Relaxed surfaces of FeCr2O4 (Cmcm)

Miller indices refer to the conventional cell with roughly a = 3.0 Å, b = 9.7 Å, c = 9.9 Å. A slab's termination, or an adsorbate's site, needn't be the most stable one. Unless it was free, the lattice is the bulk crystal's, which may come from another functional.

A (001) slab with O2H added as an adsorbate (16 Cr, 8 Fe, 1 H and 34 O atoms, net moment 0.4 μB), relaxed in r2SCAN+U with the first 20 atoms held:
59
Lattice="5.8129 0 0 0 9.5001 0 0 0 22.6513" pbc="T T F"
O 1.56 0.373 5.911
O 4.471 0.369 5.911
O 2.796 5.121 5.911
O 5.706 5.122 5.91
Fe 4.298 3.881 6.15
Fe 0.062 8.622 6.149
Fe 1.391 3.874 6.151
Fe 2.967 8.632 6.152
O 0.043 2.555 7.178
O 2.948 2.555 7.177
O 1.408 7.306 7.177
O 4.316 7.304 7.179
Cr 1.491 1.251 7.588
Cr 4.397 1.252 7.587
Cr 2.869 6.002 7.587
Cr 5.775 6 7.589
O 0 0 8.319
O 2.906 0 8.319
O 1.453 4.75 8.319
O 4.36 4.75 8.319
Cr 0.013 3.503 9.003
Cr 2.919 3.505 9.006
Cr 1.442 8.245 9.012
Cr 4.349 8.244 9.012
O 1.469 2.216 9.386
O 4.375 2.216 9.385
O 2.891 6.96 9.396
O 5.799 6.959 9.392
Fe 0.002 1.103 10.704
Fe 2.908 1.093 10.72
O 0.008 4.397 10.722
O 2.913 4.413 10.721
O 1.451 9.148 10.727
O 4.363 9.149 10.726
Fe 1.445 5.855 10.775
Fe 4.38 5.851 10.784
O 1.456 2.243 12.04
O 4.366 2.243 12.04
O 0.003 6.975 12.065
O 2.911 6.989 12.052
Cr 0.005 3.554 12.515
Cr 2.911 3.55 12.506
Cr 1.447 8.283 12.514
Cr 4.374 8.284 12.514
O 0.003 0.038 13.117
O 2.909 0.043 13.103
O 1.461 4.816 13.069
O 4.36 4.817 13.063
Cr 1.456 1.341 13.714
Cr 4.361 1.341 13.713
Cr 2.911 6.096 13.735
Cr 0.004 6.077 13.888
O 0.002 2.464 14.188
O 2.909 2.472 14.19
O 1.469 7.243 14.197
O 4.351 7.245 14.194
O 5.793 5.245 15.552
O 0.004 6.181 16.611
H 5.755 5.58 17.367

A (001) slab with O2H added as an adsorbate (16 Cr, 8 Fe, 1 H and 34 O atoms, net moment 1 μB), relaxed in r2SCAN+U with the first 20 atoms held:
59
Lattice="5.8129 0 0 0 9.5001 0 0 0 22.6513" pbc="T T F"
O 1.56 0.373 5.911
O 4.471 0.369 5.911
O 2.796 5.121 5.911
O 5.706 5.122 5.91
Fe 4.298 3.881 6.15
Fe 0.062 8.622 6.149
Fe 1.391 3.874 6.151
Fe 2.967 8.632 6.152
O 0.043 2.555 7.178
O 2.948 2.555 7.177
O 1.408 7.306 7.177
O 4.316 7.304 7.179
Cr 1.491 1.251 7.588
Cr 4.397 1.252 7.587
Cr 2.869 6.002 7.587
Cr 5.775 6 7.589
O 0 0 8.319
O 2.906 0 8.319
O 1.453 4.75 8.319
O 4.36 4.75 8.319
Cr 0.018 3.481 8.998
Cr 2.917 3.497 8.994
Cr 1.442 8.276 9.005
Cr 4.351 8.267 9.014
O 1.484 2.227 9.374
O 4.362 2.235 9.383
O 0.007 6.958 9.408
O 2.867 6.951 9.414
O 2.863 4.446 10.723
O 0.062 4.454 10.7
Fe 4.365 5.877 10.746
O 1.475 9.149 10.726
O 4.347 9.162 10.714
Fe 2.903 1.164 10.787
Fe 1.471 5.807 10.771
Fe 0.014 1.058 10.938
O 0.043 6.982 12.022
O 2.891 6.981 12.038
O 1.478 2.265 12.067
O 4.336 2.265 12.075
Cr 0.007 3.538 12.514
Cr 1.473 8.341 12.537
Cr 4.36 8.328 12.496
Cr 2.904 3.515 12.578
O 5.808 0.082 12.979
O 2.931 0.04 13.128
O 1.461 4.844 13.053
O 4.367 4.838 13.075
Cr 0.013 6.105 13.716
Cr 2.917 6.115 13.735
Cr 1.401 1.339 13.921
Cr 4.396 1.356 13.852
O 5.796 2.599 14.165
O 1.458 7.224 14.205
O 4.384 7.256 14.198
O 2.912 2.51 14.253
H 5.069 8.947 15.44
O 5.181 0.411 15.552
O 0.842 0.524 15.566

A (001) slab with O2H added as an adsorbate (16 Cr, 8 Fe, 1 H and 34 O atoms, net moment 0.3 μB), relaxed in r2SCAN+U with the first 20 atoms held:
59
Lattice="5.8129 0 0 0 9.5001 0 0 0 22.6513" pbc="T T F"
O 1.56 0.373 5.911
O 4.471 0.369 5.911
O 2.796 5.121 5.911
O 5.706 5.122 5.91
Fe 4.298 3.881 6.15
Fe 0.062 8.622 6.149
Fe 1.391 3.874 6.151
Fe 2.967 8.632 6.152
O 0.043 2.555 7.178
O 2.948 2.555 7.177
O 1.408 7.306 7.177
O 4.316 7.304 7.179
Cr 1.491 1.251 7.588
Cr 4.397 1.252 7.587
Cr 2.869 6.002 7.587
Cr 5.775 6 7.589
O 0 0 8.319
O 2.906 0 8.319
O 1.453 4.75 8.319
O 4.36 4.75 8.319
Cr 0.012 3.495 9.009
Cr 2.92 3.5 9.019
Cr 1.444 8.255 8.996
Cr 4.348 8.259 8.997
O 1.47 2.208 9.402
O 4.376 2.208 9.406
O 2.893 6.97 9.386
O 5.798 6.973 9.384
O 0.003 4.412 10.707
O 2.907 4.4 10.737
Fe 1.456 5.845 10.728
Fe 4.358 5.85 10.724
O 1.462 9.164 10.708
O 4.345 9.184 10.702
Fe 2.886 1.144 10.811
Fe 0.014 1.077 10.87
O 0.002 7.002 12.034
O 2.909 6.998 12.05
O 1.466 2.251 12.052
O 4.326 2.251 12.057
Cr 5.809 3.547 12.502
Cr 1.462 8.317 12.511
Cr 4.353 8.32 12.487
Cr 2.896 3.533 12.559
O 5.809 0.126 12.89
O 2.909 0.054 13.079
O 1.453 4.821 13.114
O 4.356 4.821 13.114
Cr 0.003 6.103 13.711
Cr 2.907 6.115 13.731
Cr 4.381 1.351 13.818
Cr 1.393 1.337 13.893
O 2.894 2.482 14.243
O 5.787 2.576 14.158
O 1.447 7.237 14.185
O 4.378 7.272 14.2
H 5.053 8.886 15.372
O 0.843 0.435 15.487
O 5.189 0.351 15.485

A (001) slab with O2H added as an adsorbate (16 Cr, 8 Fe, 1 H and 34 O atoms, net moment 1 μB), relaxed in r2SCAN+U with the first 20 atoms held:
59
Lattice="5.8129 0 0 0 9.5001 0 0 0 22.6513" pbc="T T F"
O 1.56 0.373 5.911
O 4.471 0.369 5.911
O 2.796 5.121 5.911
O 5.706 5.122 5.91
Fe 4.298 3.881 6.15
Fe 0.062 8.622 6.149
Fe 1.391 3.874 6.151
Fe 2.967 8.632 6.152
O 0.043 2.555 7.178
O 2.948 2.555 7.177
O 1.408 7.306 7.177
O 4.316 7.304 7.179
Cr 1.491 1.251 7.588
Cr 4.397 1.252 7.587
Cr 2.869 6.002 7.587
Cr 5.775 6 7.589
O 0 0 8.319
O 2.906 0 8.319
O 1.453 4.75 8.319
O 4.36 4.75 8.319
Cr 0.013 3.502 9.004
Cr 2.919 3.51 9.004
Cr 1.438 8.236 9.018
Cr 4.353 8.235 9.019
O 1.464 2.218 9.387
O 4.379 2.218 9.386
O 2.892 6.959 9.391
O 5.799 6.958 9.386
Fe 2.908 1.019 10.551
Fe 0.002 1.104 10.717
O 0.004 4.38 10.729
O 2.911 4.378 10.73
Fe 1.453 5.847 10.757
Fe 4.367 5.847 10.757
O 1.452 9.13 10.753
O 4.359 9.131 10.754
O 1.436 2.202 12.059
O 4.382 2.202 12.061
O 0.002 6.961 12.074
O 2.91 6.966 12.07
Cr 0.003 3.529 12.479
Cr 2.91 3.503 12.498
Cr 1.448 8.246 12.55
Cr 4.369 8.247 12.551
O 1.463 4.745 13.104
O 4.356 4.744 13.105
O 0.002 0.01 13.178
O 2.908 9.481 13.247
Cr 1.478 1.284 13.719
Cr 4.336 1.283 13.719
Cr 2.909 6.055 13.748
Cr 0.002 6.02 13.829
O 2.907 2.431 14.202
O 0 2.465 14.239
O 1.467 7.189 14.215
O 4.351 7.189 14.215
H 5.809 3.296 15.158
O 0.002 5.285 15.754
O 5.805 4.016 16.088

A (001) slab with O2H added as an adsorbate (16 Cr, 8 Fe, 1 H and 34 O atoms, net moment 1 μB), relaxed in r2SCAN+U with the first 20 atoms held:
59
Lattice="5.8129 0 0 0 9.5001 0 0 0 22.6513" pbc="T T F"
O 1.56 0.373 5.911
O 4.471 0.369 5.911
O 2.796 5.121 5.911
O 5.706 5.122 5.91
Fe 4.298 3.881 6.15
Fe 0.062 8.622 6.149
Fe 1.391 3.874 6.151
Fe 2.967 8.632 6.152
O 0.043 2.555 7.178
O 2.948 2.555 7.177
O 1.408 7.306 7.177
O 4.316 7.304 7.179
Cr 1.491 1.251 7.588
Cr 4.397 1.252 7.587
Cr 2.869 6.002 7.587
Cr 5.775 6 7.589
O 0 0 8.319
O 2.906 0 8.319
O 1.453 4.75 8.319
O 4.36 4.75 8.319
Cr 0.013 3.499 9.002
Cr 2.919 3.503 9.011
Cr 1.442 8.239 9.016
Cr 4.349 8.238 9.016
O 1.469 2.213 9.385
O 4.374 2.213 9.384
O 2.892 6.957 9.389
O 5.799 6.957 9.387
Fe 0.002 1.074 10.669
Fe 2.908 1.07 10.664
O 0.004 4.376 10.73
O 2.911 4.382 10.742
Fe 1.45 5.846 10.736
Fe 4.369 5.846 10.739
O 1.451 9.123 10.745
O 4.361 9.123 10.745
O 1.452 2.204 12.052
O 4.367 2.204 12.052
O 0.003 6.933 12.085
O 2.91 6.953 12.06
Cr 0.004 3.519 12.477
Cr 2.91 3.509 12.509
Cr 1.444 8.237 12.522
Cr 4.374 8.237 12.522
O 2.909 0.001 13.148
O 1.45 4.747 13.128
O 4.369 4.747 13.128
O 0.002 9.497 13.159
Cr 1.47 1.282 13.709
Cr 4.345 1.282 13.709
Cr 2.908 6.055 13.738
Cr 0.002 6.01 13.873
O 0.001 2.444 14.217
O 2.908 2.418 14.204
O 1.467 7.197 14.201
O 4.35 7.196 14.202
H 0.005 3.415 15.217
O 0.006 5.346 15.645
O 0.01 4.08 16.061

A (001) slab with O2H added as an adsorbate (16 Cr, 8 Fe, 1 H and 34 O atoms, net moment 0.5 μB), relaxed in r2SCAN+U with the first 20 atoms held:
59
Lattice="5.8129 0 0 0 9.5001 0 0 0 22.6513" pbc="T T F"
O 1.56 0.373 5.911
O 4.471 0.369 5.911
O 2.796 5.121 5.911
O 5.706 5.122 5.91
Fe 4.298 3.881 6.15
Fe 0.062 8.622 6.149
Fe 1.391 3.874 6.151
Fe 2.967 8.632 6.152
O 0.043 2.555 7.178
O 2.948 2.555 7.177
O 1.408 7.306 7.177
O 4.316 7.304 7.179
Cr 1.491 1.251 7.588
Cr 4.397 1.252 7.587
Cr 2.869 6.002 7.587
Cr 5.775 6 7.589
O 0 0 8.319
O 2.906 0 8.319
O 1.453 4.75 8.319
O 4.36 4.75 8.319
Cr 0.012 3.506 8.993
Cr 2.923 3.511 8.996
Cr 1.443 8.246 9.01
Cr 4.347 8.25 9.021
O 1.469 2.225 9.385
O 4.376 2.221 9.384
O 2.892 6.959 9.408
O 5.792 6.956 9.405
Fe 0.004 1.097 10.723
Fe 2.917 1.099 10.726
O 2.95 4.442 10.7
O 5.801 4.415 10.705
O 4.367 9.149 10.738
O 1.458 9.164 10.705
Fe 4.403 5.876 10.842
Fe 1.448 5.846 10.862
O 1.463 2.258 12.032
O 4.369 2.25 12.047
O 5.802 7.005 12.05
O 2.959 7 12.06
Cr 0.006 3.568 12.507
Cr 2.924 3.573 12.481
Cr 1.469 8.298 12.498
Cr 4.381 8.287 12.564
O 1.467 4.88 12.886
O 0.012 0.074 13.114
O 2.917 0.075 13.111
O 4.371 4.817 13.054
Cr 1.457 1.357 13.709
Cr 4.367 1.369 13.729
Cr 2.891 6.102 13.823
Cr 0.068 6.089 13.893
O 0.013 2.494 14.181
O 2.897 2.528 14.195
O 4.377 7.235 14.247
O 1.487 7.329 14.156
H 2.213 4.131 15.363
O 2.091 5.095 15.49
O 0.625 5.2 15.491

A (001) slab with O2H added as an adsorbate (16 Cr, 8 Fe, 1 H and 34 O atoms, net moment 1 μB), relaxed in r2SCAN+U with the first 20 atoms held:
59
Lattice="5.8129 0 0 0 9.5001 0 0 0 22.6513" pbc="T T F"
O 1.56 0.373 5.911
O 4.471 0.369 5.911
O 2.796 5.121 5.911
O 5.706 5.122 5.91
Fe 4.298 3.881 6.15
Fe 0.062 8.622 6.149
Fe 1.391 3.874 6.151
Fe 2.967 8.632 6.152
O 0.043 2.555 7.178
O 2.948 2.555 7.177
O 1.408 7.306 7.177
O 4.316 7.304 7.179
Cr 1.491 1.251 7.588
Cr 4.397 1.252 7.587
Cr 2.869 6.002 7.587
Cr 5.775 6 7.589
O 0 0 8.319
O 2.906 0 8.319
O 1.453 4.75 8.319
O 4.36 4.75 8.319
Cr 0.017 3.506 8.99
Cr 2.917 3.508 8.988
Cr 1.442 8.245 9.012
Cr 4.349 8.246 9.026
O 1.469 2.229 9.377
O 4.375 2.232 9.384
O 2.878 6.95 9.41
O 5.804 6.952 9.397
Fe 0.011 1.094 10.718
Fe 2.921 1.091 10.723
O 0.046 4.433 10.711
O 2.893 4.44 10.707
O 4.372 9.139 10.734
O 1.464 9.151 10.709
Fe 4.385 5.91 10.795
Fe 1.463 5.779 10.932
O 1.469 2.249 12.042
O 0.039 6.982 12.036
O 4.377 2.25 12.056
O 2.929 6.978 12.052
Cr 0.007 3.554 12.525
Cr 2.934 3.554 12.506
Cr 1.476 8.299 12.512
Cr 4.39 8.265 12.545
O 1.477 4.866 12.885
O 0.01 0.055 13.117
O 2.935 0.059 13.108
O 4.371 4.794 13.085
Cr 1.464 1.337 13.71
Cr 4.375 1.346 13.73
Cr 2.9 6.103 13.843
Cr 0.075 6.082 13.906
O 0.022 2.474 14.185
O 2.904 2.504 14.2
O 4.381 7.243 14.232
O 1.497 7.33 14.167
H 2.233 4.138 15.387
O 2.115 5.102 15.501
O 0.64 5.211 15.519

A (001) slab with O2H added as an adsorbate (16 Cr, 8 Fe, 1 H and 34 O atoms, net moment 1 μB), relaxed in r2SCAN+U with the first 20 atoms held:
59
Lattice="5.8129 0 0 0 9.5001 0 0 0 22.6513" pbc="T T F"
O 1.56 0.373 5.911
O 4.471 0.369 5.911
O 2.796 5.121 5.911
O 5.706 5.122 5.91
Fe 4.298 3.881 6.15
Fe 0.062 8.622 6.149
Fe 1.391 3.874 6.151
Fe 2.967 8.632 6.152
O 0.043 2.555 7.178
O 2.948 2.555 7.177
O 1.408 7.306 7.177
O 4.316 7.304 7.179
Cr 1.491 1.251 7.588
Cr 4.397 1.252 7.587
Cr 2.869 6.002 7.587
Cr 5.775 6 7.589
O 0 0 8.319
O 2.906 0 8.319
O 1.453 4.75 8.319
O 4.36 4.75 8.319
Cr 0.012 3.517 9.014
Cr 2.918 3.525 9.004
Cr 1.445 8.23 8.998
Cr 4.345 8.246 8.994
O 1.491 2.206 9.41
O 4.354 2.204 9.409
O 2.907 6.978 9.378
O 5.785 6.984 9.377
Fe 5.806 1.132 10.731
O 2.921 4.407 10.72
O 5.795 4.404 10.718
O 1.499 9.2 10.702
O 4.303 9.195 10.725
Fe 2.906 1.048 10.783
Fe 4.363 5.914 10.792
Fe 1.447 5.805 10.938
O 1.473 2.233 12.021
O 4.324 2.231 12.035
O 2.934 7.009 12.081
O 5.791 7.022 12.064
Cr 2.909 3.587 12.517
Cr 5.797 3.582 12.513
Cr 1.449 8.286 12.515
Cr 4.366 8.266 12.58
O 2.901 0.099 13.042
O 1.445 4.831 12.979
O 5.808 0.083 13.087
O 4.354 4.793 13.122
Cr 1.44 1.357 13.715
Cr 4.352 1.365 13.732
Cr 0.049 6.086 13.922
Cr 2.87 6.107 13.855
O 2.884 2.501 14.218
O 5.809 2.483 14.181
O 1.47 7.348 14.167
O 4.352 7.26 14.255
H 2.191 4.192 15.448
O 2.083 5.157 15.553
O 0.609 5.274 15.567

A (001) slab (16 Cr, 8 Fe and 32 O atoms, net moment 4 μB), relaxed in r2SCAN+U with the first 20 atoms held:
56
Lattice="5.8129 0 0 0 9.5001 0 0 0 22.6513" pbc="T T F"
O 1.56 0.373 5.911
O 4.471 0.369 5.911
O 2.796 5.121 5.911
O 5.706 5.122 5.91
Fe 4.298 3.881 6.15
Fe 0.062 8.622 6.149
Fe 1.391 3.874 6.151
Fe 2.967 8.632 6.152
O 0.043 2.555 7.178
O 2.948 2.555 7.177
O 1.408 7.306 7.177
O 4.316 7.304 7.179
Cr 1.491 1.251 7.588
Cr 4.397 1.252 7.587
Cr 2.869 6.002 7.587
Cr 5.775 6 7.589
O 0 0 8.319
O 2.906 0 8.319
O 1.453 4.75 8.319
O 4.36 4.75 8.319
Cr 0.02 3.504 9
Cr 2.909 3.51 9.007
Cr 1.443 8.213 9.028
Cr 4.348 8.241 9.007
O 1.469 2.213 9.385
O 4.374 2.221 9.386
O 2.914 6.962 9.382
O 5.778 6.961 9.378
Fe 0.009 1.06 10.646
Fe 2.912 1.061 10.647
Fe 4.377 5.815 10.6
O 0.038 4.377 10.745
O 2.906 4.378 10.756
O 1.458 9.106 10.759
O 4.365 9.118 10.753
Fe 1.47 5.735 10.989
O 1.474 2.172 12.053
O 4.379 2.172 12.055
O 0.027 6.924 12.058
O 2.915 6.929 12.055
Cr 0.015 3.466 12.52
Cr 2.933 3.463 12.528
Cr 1.47 8.238 12.536
Cr 4.376 8.23 12.513
O 1.472 4.712 13.135
O 4.379 4.7 13.173
O 2.928 9.449 13.171
O 0.013 9.45 13.171
Cr 1.47 1.262 13.722
Cr 4.377 1.262 13.726
Cr 0.009 6.02 13.735
Cr 2.929 6.022 13.731
O 0.018 2.394 14.202
O 2.923 2.391 14.207
O 1.47 7.141 14.217
O 4.376 7.149 14.207
